Relaxed crystal structures

Mg4Rh6CuAs6 (Im-3m), relaxed in r2SCAN:
{"group": "Im-3m", "cell": {"a": 8.135}, "sites": [["Mg", "8c", 0.25, 0.25, 0.25], ["Rh", "12d", 0.25, 0, 0.5], ["Cu", "2a", 0, 0, 0], ["As", "12e", 0.3192, 0, 0]]}

Mg4NiRh6As6 (Im-3m), relaxed in r2SCAN:
{"group": "Im-3m", "cell": {"a": 8.067}, "sites": [["Mg", "8c", 0.25, 0.25, 0.25], ["Rh", "12d", 0.25, 0, 0.5], ["Ni", "2a", 0, 0, 0], ["As", "12e", 0.3129, 0, 0]]}

Mg5Rh6As6 (Im-3m), relaxed in PBEsol:
{"group": "Im-3m", "cell": {"a": 8.183}, "sites": [["Mg", "8c", 0.25, 0.25, 0.25], ["Rh", "12d", 0.25, 0, 0.5], ["Mg", "2a", 0, 0, 0], ["As", "12e", 0.3256, 0, 0]]}

Mg8NiRh12CuAs12 (Pm-3m), relaxed in r2SCAN:
{"group": "Pm-3m", "cell": {"a": 8.105}, "sites": [["Mg", "8g", 0.25, 0.25, 0.25], ["Rh", "12h", 0.2497, 0.5, 0], ["Ni", "1a", 0, 0, 0], ["Cu", "1b", 0.5, 0.5, 0.5], ["As", "6e", 0.3149, 0, 0], ["As", "6f", 0.1818, 0.5, 0.5]]}

Mg4NiRh6As6 (I-4m2), relaxed in r2SCAN:
{"group": "I-4m2", "cell": {"a": 8.091, "c": 7.973}, "sites": [["Mg", "8h", 0.2525, 0.7525, 0.25], ["Rh", "2a", 0, 0, 0], ["Ni", "2c", 0, 0.5, 0.25], ["Rh", "2d", 0, 0.5, 0.75], ["Rh", "8i", 0.251, 0, 0.5059], ["As", "4e", 0, 0, 0.3146], ["As", "8i", 0.3165, 0, 0.9948]]}

Mg4NiRh6As6 (P42/mmc), relaxed in r2SCAN:
{"group": "P4_2/mmc", "cell": {"a": 8.098, "c": 7.967}, "sites": [["Mg", "8n", 0.2497, 0.2497, 0.25], ["Ni", "2e", 0, 0, 0.25], ["Rh", "2f", 0.5, 0.5, 0.25], ["Rh", "2c", 0, 0.5, 0], ["Rh", "4j", 0.245, 0, 0], ["Rh", "4k", 0.2472, 0.5, 0.5], ["As", "4i", 0, 0.5, 0.315], ["As", "4l", 0.1825, 0, 0.5], ["As", "4m", 0.3146, 0.5, 0]]}
